Relaxed surfaces of Tb2Ir2Hg (C2/c)

Miller indices refer to the conventional cell with roughly a = 10.2 Å, b = 5.5 Å, c = 8.0 Å, beta = 107.3°. A slab's termination, or an adsorbate's site, needn't be the most stable one. Unless it was free, the lattice is the bulk crystal's, which may come from another functional.

A (101) slab (8 Hg, 16 Ir and 16 Tb atoms), relaxed in r2SCAN:
40
Lattice="5.3992 0 0 0 15.0361 0 0 0 24.2239" pbc="T T F"
Ir 4.667 6.416 7.894
Ir 3.431 13.934 7.894
Tb 1.873 1.581 8.009
Hg 4.55 3.681 7.982
Tb 0.826 9.099 8.009
Hg 3.549 11.199 7.982
Tb 1.879 5.59 8.426
Tb 0.82 13.108 8.426
Ir 4.547 1.012 8.728
Ir 3.552 8.53 8.728
Ir 0.98 3.143 10.207
Ir 1.72 10.661 10.207
Tb 4.583 6.156 10.561
Tb 3.516 13.674 10.561
Hg 0.947 0.468 10.838
Hg 1.753 7.986 10.838
Tb 3.656 2.408 11.005
Tb 4.443 9.926 11.005
Ir 1.906 5.239 11.187
Ir 0.793 12.757 11.187
Ir 4.606 0.077 13.037
Ir 3.493 7.595 13.037
Tb 0.957 2.908 13.219
Tb 1.743 10.426 13.219
Hg 3.646 4.848 13.386
Hg 4.453 12.366 13.386
Tb 0.816 6.678 13.663
Tb 1.883 14.196 13.663
Ir 3.679 2.173 14.017
Ir 4.419 9.691 14.017
Ir 1.848 4.304 15.496
Ir 0.852 11.822 15.496
Tb 3.52 7.244 15.798
Tb 4.579 14.762 15.798
Hg 1.85 1.635 16.242
Tb 4.573 3.735 16.215
Hg 0.85 9.153 16.242
Tb 3.526 11.253 16.215
Ir 0.732 6.418 16.329
Ir 1.968 13.936 16.329

A (001) slab (8 Hg, 16 Ir and 16 Tb atoms), relaxed in r2SCAN:
40
Lattice="5.3992 0 0 0 10.1057 0 0 0 31.08" pbc="T T F"
Hg 1.556 0.816 7.807
Tb 4.476 9.008 8.646
Tb 1.846 3.938 8.678
Ir 1.775 8.68 9.538
Ir 4.531 3.663 9.642
Ir 3.543 1.363 9.777
Ir 0.852 6.371 9.812
Tb 3.606 6.075 10.806
Tb 0.905 0.992 10.884
Hg 3.631 9.406 11.605
Hg 0.957 4.356 11.66
Tb 3.618 2.673 12.356
Tb 0.904 7.684 12.352
Ir 3.583 7.35 13.436
Ir 0.899 2.28 13.465
Ir 1.873 0.023 13.734
Ir 4.563 5.101 13.736
Tb 1.843 4.749 14.736
Tb 4.552 9.815 14.705
Hg 4.479 3.026 15.544
Hg 1.78 8.054 15.536
Tb 4.542 6.332 16.344
Tb 1.852 1.265 16.375
Ir 4.572 0.952 17.346
Ir 1.863 5.979 17.344
Ir 0.883 3.731 17.644
Ir 3.599 8.8 17.615
Tb 3.604 3.397 18.728
Tb 0.918 8.407 18.723
Hg 3.657 6.725 19.42
Hg 0.931 1.675 19.475
Tb 3.605 10.088 20.196
Tb 0.906 5.006 20.274
Ir 3.551 4.71 21.268
Ir 0.844 9.717 21.303
Ir 1.831 7.417 21.438
Ir 4.475 2.4 21.542
Tb 1.777 2.073 22.433
Tb 4.545 7.142 22.402
Hg 4.256 0.159 23.273
